Relaxed crystal structures

TiMnFeSi (F-43m), relaxed in r2SCAN:
{"group": "F-43m", "cell": {"a": 5.693}, "sites": [["Si", "4a", 0, 0, 0], ["Ti", "4b", 0.5, 0.5, 0.5], ["Fe", "4c", 0.25, 0.25, 0.25], ["Mn", "4d", 0.75, 0.75, 0.75]]}

ScTiFe2 (Fm-3m), relaxed in r2SCAN:
{"group": "Fm-3m", "cell": {"a": 6.244}, "sites": [["Sc", "4a", 0, 0, 0], ["Ti", "4b", 0.5, 0.5, 0.5], ["Fe", "8c", 0.25, 0.25, 0.25]]}

Ti2Fe2H (Pmma), relaxed in r2SCAN:
{"group": "Pmma", "cell": {"a": 4.331, "b": 6.011, "c": 4.345}, "sites": [["Ti", "4k", 0.25, 0.2446, 0.2504], ["Fe", "2f", 0.25, 0.5, 0.7106], ["Fe", "2e", 0.25, 0, 0.7448], ["H", "2b", 0, 0.5, 0]]}

Ti4Fe3Pd (Im-3m), relaxed in r2SCAN:
{"group": "Im-3m", "cell": {"a": 6.092}, "sites": [["Pd", "2a", 0, 0, 0], ["Fe", "6b", 0, 0.5, 0.5], ["Ti", "8c", 0.25, 0.25, 0.25]]}

Ti4Fe4H (I4/mmm), relaxed in r2SCAN:
{"group": "I4/mmm", "cell": {"a": 6.016, "c": 6.144}, "sites": [["H", "2a", 0, 0, 0], ["Fe", "4e", 0, 0, 0.2712], ["Fe", "4d", 0, 0.5, 0.25], ["Ti", "8h", 0.2502, 0.2502, 0]]}

Ti4Fe3CoH (I4mm), relaxed in r2SCAN:
{"group": "I4mm", "cell": {"a": 5.982, "c": 6.106}, "sites": [["H", "2a", 0, 0, 0], ["Fe", "2a", 0, 0, 0.2733], ["Co", "2a", 0, 0, 0.73], ["Fe", "4b", 0, 0.5, 0.2499], ["Ti", "8c", 0.2507, 0.2507, 0.0004]]}

Ti4Fe3Rh (Im-3m), relaxed in r2SCAN:
{"group": "Im-3m", "cell": {"a": 6.027}, "sites": [["Rh", "2a", 0, 0, 0], ["Fe", "6b", 0, 0.5, 0.5], ["Ti", "8c", 0.25, 0.25, 0.25]]}

Ti4Fe3Ir (Im-3m), relaxed in r2SCAN:
{"group": "Im-3m", "cell": {"a": 6.056}, "sites": [["Ir", "2a", 0, 0, 0], ["Fe", "6b", 0, 0.5, 0.5], ["Ti", "8c", 0.25, 0.25, 0.25]]}

Ti4Fe3Rh (Im-3m), relaxed in PBE:
{"group": "Im-3m", "cell": {"a": 5.999}, "sites": [["Rh", "2a", 0, 0, 0], ["Fe", "6b", 0, 0.5, 0.5], ["Ti", "8c", 0.25, 0.25, 0.25]]}
